Relaxed structures: Fm-3m ThSe(100) on Fm-3m TaN(100)

5 cells of ThSe(100) on 9 of TaN(100), with [031] along [011]; the film is strained by −0.7% and −0.7% in the plane and +0.5% along its normal. The learned potential PET-MAD placed the film on the substrate, for up to three pairs of terminations. DFT then relaxed up to 6 Å on each side of the interface, with the rest of the substrate held and the rest of the film rigid, and the same atoms of each slab alone.

The interface (54 N, 20 Se, 54 Ta and 20 Th atoms), relaxed in r2SCAN+rVV10:
148
Lattice="9.3095 0 0 0 9.3095 0 0 0 38.4" pbc="T T F"
N 2.826 3.003 7.437
N 5.929 3.003 7.437
N 9.032 3.003 7.437
N 2.826 6.106 7.437
N 5.929 6.106 7.437
N 9.032 6.106 7.437
N 2.826 9.209 7.437
N 5.929 9.209 7.437
N 9.032 9.209 7.437
Ta 1.272 1.448 7.798
Ta 4.376 1.448 7.798
Ta 7.479 1.448 7.798
Ta 1.272 4.551 7.798
Ta 4.376 4.551 7.798
Ta 7.479 4.551 7.798
Ta 1.272 7.654 7.798
Ta 4.376 7.654 7.798
Ta 7.479 7.654 7.798
Ta 2.865 3.025 9.724
Ta 5.969 3.025 9.724
Ta 9.072 3.025 9.724
Ta 2.865 6.128 9.724
Ta 5.969 6.128 9.724
Ta 9.072 6.128 9.724
Ta 2.865 9.231 9.724
Ta 5.969 9.231 9.724
Ta 9.072 9.231 9.724
N 1.314 1.476 9.975
N 4.418 1.476 9.975
N 7.521 1.476 9.975
N 1.314 4.58 9.975
N 4.418 4.58 9.975
N 7.521 4.58 9.975
N 1.314 7.683 9.975
N 4.418 7.683 9.975
N 7.521 7.683 9.975
N 2.802 3.011 11.978
N 5.905 3.011 11.978
N 9.009 3.011 11.978
N 2.802 6.114 11.978
N 5.905 6.114 11.978
N 9.009 6.114 11.978
N 2.802 9.217 11.978
N 5.905 9.217 11.978
N 9.009 9.217 11.978
Ta 1.259 1.462 12.19
Ta 4.362 1.462 12.19
Ta 7.465 1.462 12.19
Ta 1.259 4.565 12.19
Ta 4.362 4.565 12.19
Ta 7.465 4.565 12.19
Ta 1.259 7.668 12.19
Ta 4.362 7.668 12.19
Ta 7.465 7.668 12.19
Ta 6.187 6.375 14.147
Ta 3.099 0.167 14.164
Ta 6.164 0.195 14.151
Ta 9.299 0.166 14.154
Ta 3.088 3.27 14.155
Ta 6.193 3.264 14.153
Ta 9.286 3.263 14.158
Ta 0.006 6.383 14.152
Ta 3.063 6.38 14.161
N 7.743 4.828 14.414
N 7.72 7.932 14.414
N 1.538 1.708 14.46
N 4.615 1.727 14.524
N 7.729 1.694 14.506
N 1.518 4.804 14.5
N 4.624 4.816 14.454
N 1.535 7.924 14.536
N 4.634 7.918 14.464
N 9.226 0.085 16.443
N 6.168 3.196 16.416
N 9.164 3.223 16.415
N 6.174 6.267 16.397
N 9.231 6.333 16.428
N 3.045 0.149 16.502
N 6.108 0.095 16.471
N 3.004 3.263 16.469
N 3.034 6.29 16.477
Ta 7.694 4.74 16.639
Ta 7.67 7.823 16.618
Ta 7.655 1.619 16.734
Ta 1.418 1.733 16.669
Ta 4.581 1.676 16.742
Ta 4.606 4.736 16.673
Ta 1.444 4.793 16.734
Ta 4.602 7.834 16.677
Ta 1.478 7.878 16.752
Ta 9.267 0.274 18.643
Ta 6.166 3.317 18.646
Ta 2.98 0.001 18.687
Ta 6.277 0.233 18.693
Ta 3.216 3.103 18.684
Ta 0.134 3.284 18.663
Ta 9.247 6.3 18.656
Ta 2.998 6.424 18.692
Ta 5.962 6.405 18.654
N 7.693 7.881 18.736
N 7.688 4.836 18.767
N 1.597 1.687 18.875
N 4.534 4.829 18.903
N 4.624 7.975 18.918
N 4.608 1.569 19.1
N 7.78 1.837 19.098
N 1.63 4.754 19.064
N 1.353 7.944 19.17
Se 5.36 3.562 21.491
Se 8.965 5.41 21.47
Se 3.466 7.202 21.539
Se 7.107 9.037 21.465
Th 4.343 0.82 21.61
Th 8.109 2.464 21.582
Th 2.407 4.424 21.564
Se 1.584 1.646 21.72
Th 0.707 8.192 21.658
Th 6.244 6.298 21.911
Th 5.282 3.542 24.484
Th 8.923 5.41 24.472
Th 3.4 7.21 24.503
Th 7.103 9.072 24.468
Th 1.535 1.624 24.565
Se 4.331 0.718 24.734
Se 8.058 2.58 24.725
Se 2.44 4.43 24.711
Se 0.595 8.158 24.766
Se 6.161 6.32 24.922
Se 1.513 1.638 27.448
Se 5.237 3.5 27.448
Se 8.961 5.362 27.448
Se 3.375 7.223 27.448
Se 7.099 9.085 27.448
Th 4.307 0.706 27.843
Th 8.031 2.568 27.843
Th 2.445 4.429 27.843
Th 6.169 6.291 27.843
Th 0.583 8.153 27.843
Th 1.52 1.599 30.316
Th 5.244 3.461 30.316
Th 8.968 5.323 30.316
Th 3.382 7.185 30.316
Th 7.106 9.047 30.316
Se 4.311 0.67 30.948
Se 8.035 2.532 30.948
Se 2.449 4.394 30.948
Se 6.173 6.255 30.948
Se 0.588 8.117 30.948

The strained slab of Fm-3m ThSe(100) alone (20 Se and 20 Th atoms), relaxed in r2SCAN+rVV10:
40
Lattice="9.3095 0 0 0 9.3095 0 0 0 23.04" pbc="T T F"
Se 1.342 1.531 6.733
Se 5.066 3.393 6.733
Se 8.79 5.255 6.733
Se 3.204 7.117 6.732
Se 6.928 8.978 6.733
Th 4.135 0.6 7.389
Th 7.859 2.462 7.389
Th 2.273 4.324 7.389
Th 5.997 6.185 7.389
Th 0.411 8.047 7.389
Th 1.339 1.536 9.88
Th 5.063 3.397 9.88
Th 8.787 5.26 9.88
Th 3.201 7.121 9.88
Th 6.925 8.983 9.88
Se 4.132 0.606 10.3
Se 7.856 2.468 10.3
Se 2.27 4.33 10.3
Se 5.994 6.191 10.3
Se 0.408 8.053 10.3
Se 1.336 1.538 12.886
Se 5.06 3.4 12.886
Se 8.784 5.261 12.886
Se 3.198 7.123 12.886
Se 6.922 8.985 12.886
Th 4.13 0.606 13.282
Th 7.853 2.467 13.282
Th 2.268 4.329 13.282
Th 5.991 6.191 13.282
Th 0.406 8.053 13.282
Th 1.343 1.499 15.755
Th 5.067 3.361 15.755
Th 8.791 5.223 15.755
Th 3.205 7.085 15.755
Th 6.929 8.947 15.755
Se 4.134 0.57 16.387
Se 7.858 2.432 16.387
Se 2.272 4.293 16.387
Se 5.996 6.155 16.387
Se 0.41 8.017 16.387
